Relaxed structures from a DFT study of In on B's site at the coherent twin boundary on (111) in BP (F-43m); a rotation twin

They can include metastable forms, forms that only their symmetry keeps from distorting, and reference structures, such as a clean host or a free molecule. Many lattices were held, and may come from another functional. Learned potentials proposed many of the starting structures, and made any amorphous part.

A periodic cell with the fault and a point defect at one site (167 B, 1 In and 168 P atoms), relaxed in r2SCAN:
336
Lattice="9.6139 -5.5506 0 0 11.1011 0 0 0 36.678" pbc="T T T"
P 4.808 -2.774 1.923
P 8.014 -2.775 1.923
P 0.002 0 1.925
P 3.207 0 1.925
P 6.411 0 1.925
P 1.604 2.775 1.925
P 4.809 2.776 1.925
P 8.013 2.776 1.923
P 0.002 5.55 1.923
P 3.206 5.551 1.925
P 6.41 5.55 1.923
P 1.605 8.327 1.923
B 6.411 -3.7 2.57
B 1.604 -0.925 2.577
B 4.809 -0.925 2.577
B 8.014 -0.925 2.575
B 0.002 1.85 2.577
B 3.207 1.851 2.578
B 6.411 1.851 2.577
B 1.604 4.626 2.577
B 4.809 4.626 2.577
B 8.013 4.625 2.575
B 0.002 7.401 2.57
B 3.207 7.402 2.575
P 6.411 -3.7 4.525
P 1.604 -0.925 4.537
P 4.81 -0.925 4.537
P 8.015 -0.926 4.534
P 0.002 1.85 4.537
P 3.207 1.85 4.538
P 6.412 1.85 4.537
P 1.604 4.626 4.537
P 4.809 4.626 4.537
P 8.013 4.625 4.534
P 0.002 7.401 4.525
P 3.207 7.402 4.534
B 8.009 -4.624 5.182
B 6.413 -1.854 5.182
B 3.207 -1.85 5.189
B 1.604 0.925 5.19
B 4.809 0.925 5.19
B 8.018 0.926 5.182
B 0.002 3.7 5.19
B 3.207 3.701 5.191
B 6.411 3.701 5.189
B 1.601 6.479 5.182
B 4.812 6.479 5.182
B 0.001 9.247 5.182
P 6.417 -1.857 7.137
P 3.207 -1.849 7.149
P 1.6 0.923 7.15
P 4.813 0.923 7.15
P 8.022 0.924 7.137
P 0.002 3.7 7.149
P 6.411 3.7 7.149
P 9.611 3.694 7.137
P 1.601 6.484 7.137
P 4.812 6.484 7.137
P 8.005 6.475 7.137
P 3.207 3.706 7.15
B 4.812 -2.771 7.802
B 8.016 -2.78 7.802
B 3.207 -0.002 7.805
B 6.432 -0.011 7.776
B 1.603 2.777 7.805
B 4.811 2.777 7.805
B 8.012 2.771 7.802
B 9.596 5.539 7.776
B 0.007 5.551 7.802
B 3.207 5.574 7.775
B 6.406 5.551 7.802
B 1.602 8.33 7.802
P 6.442 -0.017 9.742
P 9.585 5.534 9.742
P 3.206 5.586 9.742
P 4.813 -2.771 9.79
P 8.014 -2.781 9.79
P 3.206 -0.006 9.793
P 1.598 2.779 9.793
P 4.815 2.779 9.793
P 8.013 2.77 9.79
P 0.007 5.553 9.791
P 6.405 5.553 9.791
P 1.599 8.33 9.791
B 1.556 0.898 10.391
B 4.857 0.898 10.391
B 3.206 3.756 10.391
B 6.418 -1.855 10.452
B 9.612 -1.848 10.454
B 8.021 0.922 10.452
B 6.414 3.702 10.454
B 9.608 3.696 10.452
B 1.603 6.485 10.452
B 4.809 6.485 10.452
B 8.005 6.472 10.452
B 3.206 9.248 10.454
P 1.321 0.763 12.305
P 5.09 0.763 12.305
P 3.206 4.027 12.305
P 6.443 -1.89 12.425
P 3.206 -1.849 12.418
P 8.064 0.918 12.426
P 0.002 3.701 12.418
P 6.409 3.7 12.418
P 9.583 3.661 12.425
P 1.585 6.524 12.425
P 4.826 6.524 12.425
P 7.962 6.468 12.425
B 6.41 -3.7 13.083
B 9.532 -3.708 13.077
B 4.856 -0.992 13.077
B 8.02 -0.929 13.083
B 6.492 1.842 13.077
In 3.206 1.851 13.099
B 8.004 4.621 13.082
B 1.569 4.701 13.078
B 4.842 4.701 13.078
B 0.001 7.401 13.083
B 3.205 7.41 13.082
B 1.555 10.109 13.078
P 6.409 -3.7 15.054
P 9.609 -3.705 15.056
P 4.814 -0.927 15.056
P 8.017 -0.928 15.051
P 6.415 1.845 15.055
P 1.604 4.633 15.056
P 4.805 4.632 15.056
P 8.007 4.623 15.051
P 0 7.401 15.054
P 3.205 7.407 15.051
P 1.596 10.175 15.056
P 3.204 1.85 15.416
B 4.807 -2.775 15.713
B 8.011 -2.776 15.714
B 6.415 -0.003 15.712
B 8.012 2.775 15.713
B 9.608 5.548 15.712
B 0 5.551 15.714
B 3.205 5.557 15.712
B 6.409 5.551 15.714
B 1.602 8.326 15.713
B 3.205 -0.048 15.788
B 1.561 2.799 15.788
B 4.848 2.799 15.788
P 8.009 -2.773 17.683
P 3.204 -0.04 17.728
P 6.411 -0.001 17.678
P 9.611 0.001 17.682
P 1.567 2.795 17.727
P 4.841 2.795 17.728
P 8.013 2.777 17.682
P 9.611 5.549 17.678
P 3.204 5.553 17.678
P 6.412 5.551 17.682
P 1.603 8.323 17.682
P 4.806 8.323 17.682
B 8.011 -4.624 18.334
B 6.407 -1.851 18.334
B 1.597 0.922 18.343
B 4.812 0.922 18.343
B 8.011 0.927 18.334
B 3.204 3.706 18.343
B 1.6 6.474 18.334
B 4.808 6.474 18.334
B 0.001 9.25 18.334
B 9.593 -1.838 18.368
B 6.429 3.712 18.368
B 3.204 9.227 18.368
P 8.011 -4.625 20.298
P 6.407 -1.85 20.298
P 9.601 -1.844 20.316
P 1.599 0.923 20.302
P 4.809 0.923 20.302
P 8.01 0.926 20.298
P 3.204 3.703 20.302
P 6.42 3.707 20.316
P 1.601 6.474 20.298
P 4.806 6.474 20.298
P 3.204 9.237 20.316
P 0 9.251 20.298
B 6.408 -3.701 20.95
B 3.204 1.85 20.949
B -0.001 7.4 20.95
B 9.61 -3.7 20.955
B 4.806 -0.928 20.955
B 8.003 -0.921 20.961
B 6.411 1.851 20.955
B 1.599 4.626 20.955
B 4.808 4.626 20.955
B 8.018 4.629 20.961
B 3.204 7.392 20.961
B 1.601 10.173 20.955
P 9.612 -3.701 22.914
P 4.806 -0.926 22.914
P 8.006 -0.923 22.917
P 3.204 1.85 22.91
P 6.409 1.85 22.914
P 9.613 1.849 22.911
P 1.601 4.626 22.914
P 4.806 4.626 22.914
P 8.015 4.627 22.917
P 3.204 7.395 22.917
P 6.408 7.4 22.911
P 1.601 10.175 22.914
B 8.009 -2.775 23.565
B 0.001 0 23.569
B 3.204 -0.001 23.564
B 6.406 0 23.569
B 9.611 0 23.565
B 1.601 2.774 23.564
B 4.806 2.775 23.564
B 8.012 2.775 23.565
B 3.203 5.548 23.569
B 6.409 5.55 23.565
B 1.601 8.324 23.565
B 4.806 8.324 23.565
P 8.01 -2.776 25.523
P 0 -0.001 25.525
P 3.204 -0.001 25.522
P 6.408 0 25.525
P 9.613 -0.001 25.523
P 1.602 2.774 25.522
P 4.806 2.774 25.522
P 8.011 2.774 25.523
P 3.204 5.548 25.525
P 6.409 5.55 25.523
P 1.601 8.324 25.523
P 4.806 8.324 25.523
B 6.408 -1.851 26.176
B 1.602 0.924 26.177
B 4.806 0.924 26.177
B 8.011 0.924 26.176
B -0.001 3.699 26.175
B 3.204 3.699 26.177
B 6.409 3.699 26.175
B 1.601 6.474 26.176
B 4.806 6.474 26.176
B 8.011 6.475 26.176
B 0 9.25 26.176
B 3.204 9.25 26.175
P 6.409 -1.852 28.159
P 1.602 0.924 28.159
P 4.806 0.924 28.159
P 8.011 0.924 28.159
P 0 3.699 28.158
P 3.204 3.699 28.159
P 6.409 3.699 28.158
P 1.602 6.475 28.159
P 4.807 6.474 28.158
P 8.011 6.474 28.159
P -0.001 9.249 28.158
P 3.204 9.25 28.158
B 8.012 -2.777 28.815
B 3.205 -0.001 28.816
B 6.409 -0.001 28.815
B 1.602 2.774 28.815
B 4.807 2.774 28.815
B 8.011 2.774 28.815
B 0 5.549 28.815
B 3.204 5.549 28.815
B 6.409 5.549 28.815
B 1.602 8.325 28.815
B 4.807 8.325 28.815
B 0 11.1 28.815
P 8.012 -2.776 30.771
P 0 -0.001 30.771
P 3.205 -0.001 30.771
P 6.409 -0.001 30.771
P 1.602 2.774 30.771
P 4.807 2.774 30.771
P 8.012 2.774 30.771
P 0 5.549 30.771
P 3.205 5.549 30.771
P 6.409 5.549 30.771
P 1.602 8.325 30.771
P 4.807 8.325 30.771
B 6.41 -3.701 31.423
B 1.603 -0.926 31.423
B 4.807 -0.926 31.423
B 8.012 -0.926 31.423
B 0 1.849 31.423
B 3.205 1.849 31.423
B 6.41 1.849 31.423
B 1.603 4.624 31.423
B 4.807 4.624 31.423
B 8.012 4.624 31.423
B 0 7.4 31.423
B 3.205 7.4 31.422
P 6.41 -3.701 33.381
P 1.603 -0.925 33.381
P 4.808 -0.926 33.381
P 8.012 -0.926 33.381
P 0.001 1.85 33.381
P 3.205 1.849 33.382
P 6.41 1.849 33.381
P 1.603 4.625 33.381
P 4.807 4.625 33.381
P 8.012 4.625 33.381
P 0.001 7.4 33.382
P 3.205 7.4 33.381
B 8.013 -4.626 34.033
B 3.206 -1.851 34.032
B 6.41 -1.851 34.033
B 1.603 0.925 34.033
B 4.808 0.925 34.033
B 8.012 0.925 34.033
B 0.001 3.7 34.033
B 3.205 3.7 34.033
B 6.41 3.7 34.033
B 1.603 6.475 34.033
B 4.808 6.475 34.033
B 0.001 9.251 34.033
P 8.013 -4.626 35.992
P 6.411 -1.85 35.992
P 3.206 -1.85 35.991
P 1.603 0.925 35.992
P 4.808 0.925 35.992
P 8.013 0.925 35.992
P 0.002 3.7 35.991
P 3.206 3.7 35.992
P 6.41 3.7 35.991
P 1.604 6.476 35.992
P 4.808 6.476 35.992
P 0.001 9.251 35.992
B 4.808 -2.775 36.642
B 8.014 -2.775 36.642
B 0.001 0 36.644
B 3.206 0 36.644
B 6.411 0 36.644
B 1.604 2.775 36.644
B 4.808 2.775 36.644
B 8.012 2.776 36.643
B 0.002 5.55 36.642
B 3.206 5.551 36.644
B 6.41 5.55 36.642
B 1.604 8.327 36.642

A periodic cell with the fault and a point defect at one site (167 B, 1 In and 168 P atoms), relaxed in r2SCAN:
336
Lattice="9.6139 -5.5506 0 0 11.1011 0 0 0 36.678" pbc="T T T"
P 4.809 -2.775 1.929
P 8.013 -2.775 1.93
P 0.001 0 1.93
P 3.206 0 1.93
P 6.411 0 1.929
P 1.603 2.776 1.93
P 4.808 2.775 1.929
P 8.013 2.776 1.93
P 0.001 5.551 1.929
P 3.206 5.551 1.929
P 6.411 5.551 1.93
P 1.604 8.326 1.93
B 6.411 -3.7 2.581
B 1.604 -0.925 2.582
B 4.808 -0.925 2.581
B 8.013 -0.924 2.581
B 0.001 1.851 2.582
B 3.206 1.85 2.581
B 6.41 1.851 2.581
B 1.603 4.626 2.581
B 4.808 4.625 2.581
B 8.013 4.626 2.582
B 0.001 7.402 2.581
B 3.206 7.401 2.581
P 6.411 -3.7 4.54
P 1.604 -0.925 4.541
P 4.809 -0.925 4.539
P 8.013 -0.924 4.539
P 0.001 1.851 4.541
P 3.205 1.85 4.54
P 6.41 1.851 4.539
P 1.603 4.626 4.539
P 4.808 4.625 4.539
P 8.013 4.626 4.541
P 0.001 7.402 4.54
P 3.207 7.401 4.539
B 8.013 -4.625 5.193
B 3.206 -1.85 5.192
B 6.412 -1.849 5.19
B 1.603 0.925 5.193
B 4.808 0.924 5.19
B 8.012 0.926 5.19
B 0.001 3.701 5.192
B 3.205 3.701 5.19
B 6.41 3.7 5.192
B 1.605 6.477 5.19
B 4.808 6.475 5.19
B 0.001 9.252 5.193
P 3.207 -1.851 7.15
P 6.412 -1.849 7.147
P 4.807 0.923 7.147
P 8.011 0.927 7.147
P 0.001 3.703 7.15
P 3.203 3.701 7.147
P 6.408 3.699 7.15
P 1.605 6.478 7.147
P 4.809 6.474 7.147
P 8.013 -4.625 7.152
P 1.603 0.925 7.152
P 0.001 9.252 7.152
B 4.814 -2.779 7.796
B 8.013 -2.774 7.803
B 0.001 0.001 7.809
B 3.206 0 7.803
B 6.41 0 7.804
B 1.603 2.776 7.803
B 4.802 2.772 7.796
B 8.012 2.775 7.803
B 0.001 5.558 7.796
B 3.206 5.551 7.804
B 6.41 5.55 7.803
B 1.604 8.326 7.803
P 4.82 -2.782 9.773
P 8.014 -2.771 9.786
P 0 0 9.795
P 3.208 -0.003 9.786
P 6.41 0.001 9.79
P 1.601 2.78 9.786
P 4.795 2.769 9.773
P 8.007 2.775 9.786
P 6.407 5.547 9.786
P 0 5.565 9.773
P 3.205 5.551 9.79
P 1.607 8.326 9.786
B 8.01 -4.624 10.449
B 3.226 -1.862 10.42
B 6.412 -1.85 10.447
B 1.604 0.927 10.449
B 4.805 0.923 10.447
B 8.011 0.929 10.447
B 0 3.725 10.42
B 3.202 3.7 10.447
B 6.388 3.688 10.42
B 1.603 6.479 10.447
B 4.809 6.474 10.447
B 0 9.249 10.449
P 8.005 -4.622 12.41
P 3.234 -1.867 12.361
P 6.414 -1.849 12.409
P 1.608 0.929 12.41
P 4.805 0.921 12.409
P 8.008 0.929 12.409
P 0 3.735 12.361
P 3.2 3.702 12.409
P 6.379 3.684 12.361
P 1.605 6.479 12.409
P 4.808 6.471 12.409
P 0 9.245 12.41
B 1.65 -0.953 13.002
B 0 1.906 13.002
B 7.963 4.598 13.002
B 6.406 -3.698 13.068
B 4.814 -0.928 13.065
B 8.01 -0.916 13.065
B 6.402 1.846 13.065
B 3.207 1.852 13.068
B 1.603 4.634 13.065
B 4.799 4.622 13.065
B 0 7.398 13.068
B 3.211 7.396 13.065
P 1.886 -1.089 14.919
P -0.001 2.177 14.92
P 7.727 4.462 14.92
P 6.409 -3.701 15.035
P 4.858 -0.932 15.042
P 7.992 -0.877 15.042
P 6.376 1.81 15.042
P 3.203 1.85 15.035
P 4.755 4.618 15.042
P 1.621 4.673 15.042
P -0.001 7.402 15.035
P 3.236 7.36 15.042
B 4.814 -2.779 15.699
B 7.976 -2.7 15.694
In -0.001 0 15.711
B 3.287 -0.008 15.694
B 6.409 0 15.7
B 7.963 2.708 15.694
B 4.798 2.771 15.699
B 1.635 2.85 15.694
B 6.326 5.543 15.694
B 0 5.56 15.699
B 3.204 5.55 15.7
B 1.649 8.258 15.694
P 4.811 -2.778 17.668
P 8.013 -2.769 17.673
P 3.209 -0.005 17.673
P 6.409 0 17.67
P 1.6 2.782 17.672
P 4.802 2.772 17.668
P 8.004 2.773 17.673
P 6.404 5.546 17.673
P -0.001 5.556 17.668
P 3.204 5.55 17.67
P 1.608 8.324 17.673
P -0.001 0 18.03
B 3.209 -1.854 18.328
B 6.409 -1.85 18.33
B 4.806 0.924 18.33
B 8.01 0.925 18.33
B -0.001 3.706 18.328
B 3.204 3.7 18.33
B 6.403 3.697 18.328
B 1.602 6.475 18.33
B 4.806 6.475 18.33
B 7.97 -4.602 18.404
B 1.642 0.948 18.404
B -0.001 9.204 18.404
P 7.977 -4.606 20.344
P 3.206 -1.852 20.295
P 6.406 -1.85 20.299
P 1.636 0.945 20.344
P 4.809 0.927 20.299
P 8.012 0.922 20.299
P 0 3.702 20.295
P 3.207 3.7 20.299
P 6.407 3.699 20.295
P 1.601 6.472 20.299
P 4.804 6.477 20.299
P -0.001 9.21 20.344
B 1.607 -0.929 20.959
B 4.806 -0.924 20.95
B 8.009 -0.927 20.95
B 6.411 1.849 20.95
B -0.001 1.855 20.959
B 3.225 1.861 20.984
B 1.603 4.623 20.95
B 4.807 4.627 20.95
B 8.006 4.622 20.96
B 0 7.376 20.984
B 3.202 7.399 20.95
B 6.388 7.412 20.984
P 6.398 -3.695 22.932
P 1.605 -0.928 22.919
P 4.806 -0.925 22.914
P 8.011 -0.927 22.914
P 6.41 1.849 22.914
P 0 1.852 22.919
P 3.216 1.856 22.932
P 1.603 4.623 22.914
P 4.808 4.625 22.914
P 8.009 4.623 22.919
P 0 7.386 22.932
P 3.204 7.4 22.914
B 8.009 -2.775 23.571
B 0 -0.001 23.567
B 3.207 0 23.571
B 6.409 -0.001 23.566
B 1.605 2.775 23.571
B 4.814 2.778 23.577
B 8.012 2.771 23.571
B 0 5.541 23.577
B 3.205 5.549 23.566
B 6.407 5.551 23.571
B 1.602 8.322 23.571
B 4.8 8.329 23.577
P 4.803 -2.774 25.532
P 8.012 -2.776 25.529
P 0.001 -0.001 25.526
P 3.206 -0.001 25.529
P 6.41 -0.001 25.526
P 1.603 2.775 25.529
P 4.812 2.777 25.532
P 8.011 2.773 25.529
P 0 5.545 25.532
P 3.205 5.549 25.526
P 6.409 5.549 25.529
P 1.603 8.324 25.529
B 8.012 -4.626 26.18
B 3.203 -1.851 26.185
B 6.409 -1.851 26.181
B 1.603 0.924 26.18
B 4.808 0.925 26.181
B 8.012 0.923 26.181
B 0.001 3.697 26.185
B 3.206 3.7 26.181
B 6.411 3.7 26.185
B 1.603 6.473 26.181
B 4.806 6.475 26.181
B 0 9.249 26.18
P 8.012 -4.627 28.163
P 3.205 -1.851 28.166
P 6.41 -1.851 28.164
P 1.603 0.924 28.163
P 4.808 0.924 28.164
P 8.012 0.924 28.164
P 0.001 3.698 28.166
P 3.206 3.7 28.164
P 6.411 3.7 28.166
P 1.603 6.474 28.164
P 4.807 6.475 28.164
P 0.001 9.25 28.163
B 4.808 -2.776 28.821
B 8.012 -2.777 28.821
B 0.001 -0.001 28.82
B 3.206 -0.001 28.821
B 6.41 -0.001 28.821
B 1.604 2.774 28.821
B 4.808 2.774 28.821
B 8.013 2.774 28.821
B 0.001 5.549 28.821
B 3.206 5.549 28.821
B 6.41 5.55 28.821
B 1.603 8.325 28.821
P 4.808 -2.776 30.777
P 8.013 -2.776 30.777
P 0.001 -0.001 30.777
P 3.206 0 30.777
P 6.411 -0.001 30.777
P 1.604 2.774 30.777
P 4.808 2.775 30.777
P 8.013 2.775 30.777
P 0.001 5.55 30.777
P 3.206 5.55 30.777
P 6.411 5.55 30.777
P 1.603 8.325 30.777
B 6.411 -3.701 31.428
B 1.604 -0.926 31.428
B 4.808 -0.926 31.428
B 8.013 -0.926 31.428
B 0.001 1.85 31.428
B 3.206 1.85 31.429
B 6.411 1.85 31.428
B 1.604 4.625 31.428
B 4.808 4.625 31.428
B 8.013 4.625 31.428
B 0.001 7.4 31.429
B 3.206 7.4 31.428
P 6.411 -3.701 33.387
P 1.604 -0.925 33.387
P 4.808 -0.925 33.387
P 8.013 -0.925 33.387
P 0.001 1.85 33.387
P 3.206 1.85 33.387
P 6.411 1.85 33.387
P 1.604 4.625 33.387
P 4.808 4.625 33.387
P 8.013 4.625 33.387
P 0.001 7.401 33.387
P 3.206 7.4 33.387
B 8.013 -4.626 34.039
B 3.206 -1.85 34.038
B 6.411 -1.85 34.038
B 1.604 0.925 34.039
B 4.808 0.925 34.039
B 8.013 0.925 34.039
B 0.001 3.7 34.038
B 3.206 3.7 34.039
B 6.411 3.7 34.038
B 1.604 6.476 34.039
B 4.809 6.476 34.039
B 0.002 9.251 34.039
P 8.013 -4.625 35.998
P 3.206 -1.85 35.997
P 6.411 -1.85 35.997
P 1.604 0.925 35.998
P 4.808 0.925 35.997
P 8.013 0.925 35.997
P 0.001 3.701 35.997
P 3.206 3.701 35.997
P 6.411 3.7 35.997
P 1.604 6.476 35.997
P 4.808 6.476 35.997
P 0.001 9.251 35.997
B 4.809 -2.775 36.649
B 8.013 -2.775 36.649
B 0.002 0 36.649
B 3.206 0 36.649
B 6.411 0 36.649
B 1.604 2.776 36.649
B 4.808 2.775 36.649
B 8.013 2.776 36.649
B 0.002 5.551 36.649
B 3.206 5.551 36.649
B 6.411 5.551 36.649
B 1.604 8.326 36.649

A periodic cell with the fault and a point defect at one site (167 B, 1 In and 168 P atoms), relaxed in r2SCAN:
336
Lattice="9.6139 -5.5506 0 0 11.1011 0 0 0 36.678" pbc="T T T"
P 4.802 -2.771 1.945
P 3.209 0.007 1.95
P 6.409 0.002 1.947
P 4.811 2.78 1.945
P 0 5.547 1.945
P 3.204 5.552 1.947
P 1.6 8.321 1.95
P 8.005 -2.772 1.95
P 1.609 2.779 1.95
P 8.013 2.771 1.95
P 6.404 5.557 1.95
P -0.001 0.002 2.304
B 6.403 -3.695 2.606
B 4.807 -0.923 2.607
B 8.011 -0.923 2.607
B 3.21 1.855 2.606
B 6.409 1.852 2.607
B 1.603 4.627 2.607
B 4.806 4.628 2.607
B 0 7.396 2.606
B 3.204 7.402 2.607
B 1.642 -0.946 2.681
B 0 1.898 2.681
B 7.971 4.604 2.681
P 6.407 -3.697 4.572
P 1.636 -0.943 4.621
P 4.809 -0.925 4.576
P 8.012 -0.92 4.576
P 0 1.892 4.621
P 3.206 1.853 4.572
P 6.406 1.851 4.576
P 1.601 4.631 4.576
P 4.804 4.626 4.576
P 7.977 4.608 4.621
P -0.001 7.401 4.572
P 3.207 7.402 4.576
B 8.006 -4.621 5.237
B 6.411 -1.847 5.228
B 1.607 0.93 5.237
B 4.806 0.925 5.228
B 8.009 0.929 5.228
B 3.202 3.703 5.228
B 1.603 6.479 5.228
B 4.807 6.476 5.228
B 0 9.247 5.237
B 3.225 -1.86 5.26
B -0.001 3.726 5.26
B 6.388 3.691 5.26
P 8.008 -4.622 7.195
P 3.215 -1.855 7.207
P 6.409 -1.848 7.19
P 1.604 0.929 7.195
P 4.805 0.926 7.19
P 8.01 0.928 7.19
P -0.001 3.716 7.207
P 3.203 3.702 7.19
P 6.397 3.696 7.207
P 1.602 6.479 7.19
P 4.807 6.477 7.19
P -0.001 9.25 7.195
B 8.011 -2.77 7.848
B -0.001 0.002 7.843
B 3.207 0 7.848
B 6.408 0.002 7.844
B 1.601 2.781 7.848
B 8.008 2.776 7.848
B 3.204 5.553 7.844
B 6.406 5.551 7.848
B 1.605 8.327 7.848
B 4.813 -2.777 7.854
B 4.799 2.773 7.854
B -0.001 5.56 7.854
P 9.613 -5.549 9.828
P 4.81 -2.776 9.834
P 8.01 -2.772 9.831
P 3.205 0.002 9.831
P 6.408 0.002 9.829
P 9.613 0.006 9.833
P 1.601 2.778 9.831
P 4.802 2.775 9.834
P 8.01 2.776 9.831
P 3.204 5.552 9.829
P 6.407 5.552 9.83
P 1.602 8.327 9.831
B 8.01 -4.624 10.486
B 3.205 -1.849 10.487
B 6.409 -1.848 10.489
B 9.613 -1.847 10.487
B 1.601 0.927 10.486
B 4.806 0.926 10.489
B 8.009 0.927 10.489
B 3.202 3.703 10.489
B 6.407 3.701 10.487
B 9.613 3.702 10.486
B 1.602 6.478 10.489
B 4.806 6.476 10.489
P 8.01 -4.624 12.442
P 3.204 -1.849 12.443
P 6.409 -1.848 12.444
P 9.613 -1.848 12.443
P 1.601 0.926 12.442
P 4.806 0.926 12.444
P 8.01 0.927 12.444
P 3.203 3.702 12.444
P 6.408 3.701 12.443
P 9.613 3.702 12.442
P 1.602 6.477 12.444
P 4.806 6.476 12.444
B 6.408 -3.699 13.094
B 9.613 -3.699 13.094
B 1.601 -0.924 13.094
B 4.806 -0.924 13.095
B 8.01 -0.924 13.095
B 3.203 1.851 13.094
B 6.408 1.851 13.095
B 9.613 1.852 13.094
B 1.601 4.627 13.095
B 4.805 4.626 13.095
B 8.01 4.627 13.094
B 3.204 7.402 13.095
P 6.409 -3.7 15.053
P 1.602 -0.925 15.053
P 4.806 -0.925 15.054
P 8.011 -0.925 15.054
P -0.001 1.851 15.053
P 3.204 1.851 15.053
P 6.408 1.851 15.054
P 1.601 4.626 15.054
P 4.806 4.626 15.054
P 8.011 4.626 15.053
P -0.001 7.401 15.053
P 3.204 7.401 15.054
B 4.806 -2.775 15.705
B 8.011 -2.775 15.705
B -0.001 0 15.704
B 3.204 0 15.705
B 6.409 0 15.705
B 1.602 2.775 15.705
B 4.806 2.776 15.705
B 8.011 2.776 15.705
B -0.001 5.551 15.705
B 3.204 5.551 15.705
B 6.409 5.551 15.705
B 1.602 8.326 15.705
P 4.807 -2.776 17.664
P 8.012 -2.776 17.663
P 0 0 17.663
P 3.204 0 17.663
P 6.409 0 17.663
P 1.602 2.775 17.663
P 4.807 2.775 17.664
P 8.011 2.775 17.664
P 0 5.55 17.664
P 3.205 5.55 17.663
P 6.409 5.55 17.663
P 1.602 8.325 17.664
B 8.012 -4.626 18.315
B 3.204 -1.851 18.315
B 6.409 -1.851 18.315
B 1.602 0.924 18.315
B 4.807 0.925 18.315
B 8.011 0.925 18.315
B 0 3.7 18.315
B 3.204 3.7 18.315
B 6.409 3.7 18.315
B 1.602 6.475 18.315
B 4.807 6.475 18.315
B 0 9.25 18.315
P 8.012 -4.627 20.274
P 3.205 -1.851 20.274
P 6.41 -1.851 20.274
P 1.602 0.924 20.274
P 4.807 0.924 20.274
P 8.012 0.924 20.274
P 0 3.699 20.274
P 3.205 3.699 20.274
P 6.41 3.699 20.274
P 1.603 6.475 20.274
P 4.807 6.475 20.274
P 0 9.25 20.274
B 6.41 -3.701 20.925
B 1.603 -0.926 20.926
B 4.807 -0.926 20.926
B 8.012 -0.926 20.926
B 0 1.849 20.926
B 3.205 1.849 20.925
B 6.409 1.849 20.926
B 1.603 4.624 20.926
B 4.807 4.624 20.926
B 8.012 4.624 20.926
B 0 7.399 20.925
B 3.205 7.4 20.926
P 4.807 -0.926 22.884
P 8.012 -0.927 22.884
P 0 1.849 22.885
P 3.205 1.849 22.884
P 6.41 1.849 22.884
P 1.603 4.624 22.884
P 4.807 4.624 22.884
P 8.012 4.624 22.885
P 0 7.399 22.884
P 3.205 7.399 22.884
P 6.409 7.399 22.884
P 1.603 10.175 22.885
B 8.011 -2.777 23.536
B 3.205 -0.001 23.536
B 6.41 -0.001 23.536
B 1.603 2.773 23.536
B 4.807 2.774 23.536
B 8.013 2.774 23.536
B 0 5.549 23.536
B 3.205 5.549 23.536
B 6.41 5.55 23.536
B 1.602 8.324 23.536
B 4.807 8.324 23.536
B 0 11.1 23.537
P 8.012 -2.777 25.493
P 0 -0.001 25.495
P 3.205 -0.001 25.493
P 6.41 -0.001 25.494
P 1.603 2.773 25.493
P 4.808 2.774 25.494
P 8.013 2.774 25.493
P 0 5.549 25.494
P 3.205 5.549 25.494
P 6.41 5.55 25.493
P 1.602 8.324 25.493
P 4.807 8.325 25.494
B 8.012 -4.627 26.148
B 3.203 -1.851 26.144
B 6.41 -1.851 26.147
B 1.603 0.924 26.148
B 4.808 0.924 26.147
B 8.012 0.924 26.147
B 0 3.697 26.144
B 3.205 3.699 26.147
B 6.411 3.7 26.144
B 1.603 6.474 26.147
B 4.807 6.474 26.147
B 0 9.25 26.148
P 8.012 -4.626 28.131
P 6.408 -1.851 28.13
P 3.202 -1.849 28.124
P 1.603 0.924 28.132
P 4.809 0.925 28.13
P 8.012 0.922 28.13
P 0 3.696 28.123
P 3.207 3.7 28.13
P 6.413 3.701 28.123
P 1.603 6.473 28.13
P 4.806 6.476 28.13
P 0.001 9.25 28.132
B 4.8 -2.772 28.779
B 8.012 -2.776 28.786
B 0.001 -0.001 28.792
B 3.206 -0.001 28.786
B 6.41 -0.001 28.789
B 1.603 2.775 28.786
B 4.815 2.779 28.779
B 8.012 2.774 28.786
B 0.001 5.541 28.779
B 3.205 5.55 28.789
B 6.41 5.55 28.786
B 1.603 8.325 28.786
P 4.795 -2.769 30.731
P 8.008 -2.775 30.743
P 3.208 0.002 30.743
P 6.41 0 30.748
P 1.607 2.775 30.743
P 4.82 2.782 30.731
P 8.013 2.771 30.743
P 0 5.536 30.731
P 3.205 5.55 30.748
P 6.407 5.553 30.743
P 1.601 8.322 30.743
P 0.001 0 30.752
B 6.389 -3.688 31.371
B 1.605 -0.926 31.402
B 4.805 -0.923 31.399
B 8.011 -0.928 31.399
B 0.001 1.852 31.401
B 3.226 1.862 31.37
B 6.413 1.851 31.399
B 1.604 4.622 31.399
B 4.81 4.627 31.399
B 8.01 4.624 31.401
B 0.001 7.376 31.37
B 3.202 7.401 31.399
P 6.38 -3.683 33.315
P 3.234 1.868 33.315
P 0 7.367 33.315
P 1.609 -0.928 33.365
P 4.806 -0.92 33.364
P 8.009 -0.928 33.364
P 6.414 1.85 33.364
P 0 1.857 33.365
P 1.606 4.622 33.364
P 4.809 4.63 33.364
P 8.006 4.623 33.365
P 3.2 7.4 33.364
B 7.963 -4.597 33.957
B 3.208 -1.851 34.024
B 6.403 -1.845 34.02
B 4.815 0.929 34.02
B 8.011 0.917 34.02
B 1.651 0.954 33.957
B 0 3.704 34.024
B 3.212 3.706 34.02
B 6.407 3.7 34.024
B 1.603 6.468 34.02
B 4.799 6.48 34.02
B 0 9.196 33.957
P 7.727 -4.46 35.874
P 1.886 1.09 35.874
P 0 8.924 35.874
P 3.204 -1.848 35.99
P 6.377 -1.809 35.997
P 4.857 0.934 35.997
P 7.993 0.879 35.997
P 0 3.7 35.99
P 3.236 3.741 35.997
P 6.41 3.702 35.99
P 1.621 6.429 35.997
P 4.756 6.484 35.997
B 7.964 -2.707 36.65
B 3.287 0.009 36.65
B 7.977 2.702 36.65
B 1.65 2.844 36.65
B 6.327 5.56 36.65
B 1.637 8.252 36.65
B 4.799 -2.77 36.654
In 0 0.001 36.663
B 6.409 0.001 36.654
B 4.815 2.781 36.654
B 0 5.543 36.654
B 3.205 5.552 36.654
